Relaxed structures from a DFT study of the gas-phase insertion SiCl4 + SiF2 → SiCl3SiClF2

They can include metastable forms and fragments. Learned potentials proposed many of the starting structures.

A free molecule (4 Cl, 2 F and 2 Si atoms, singlet), relaxed in ωB97X-D3(BJ):
8
pbc="F F F"
F 2.096 -0.559 0.772
Si 0.771 -0.898 -0.027
F 0.158 -2.217 0.601
Cl 1.238 -1.243 -1.962
Si -0.738 0.849 0.129
Cl -2.408 0.366 -0.914
Cl -1.221 1.19 2.068
Cl 0.104 2.512 -0.667
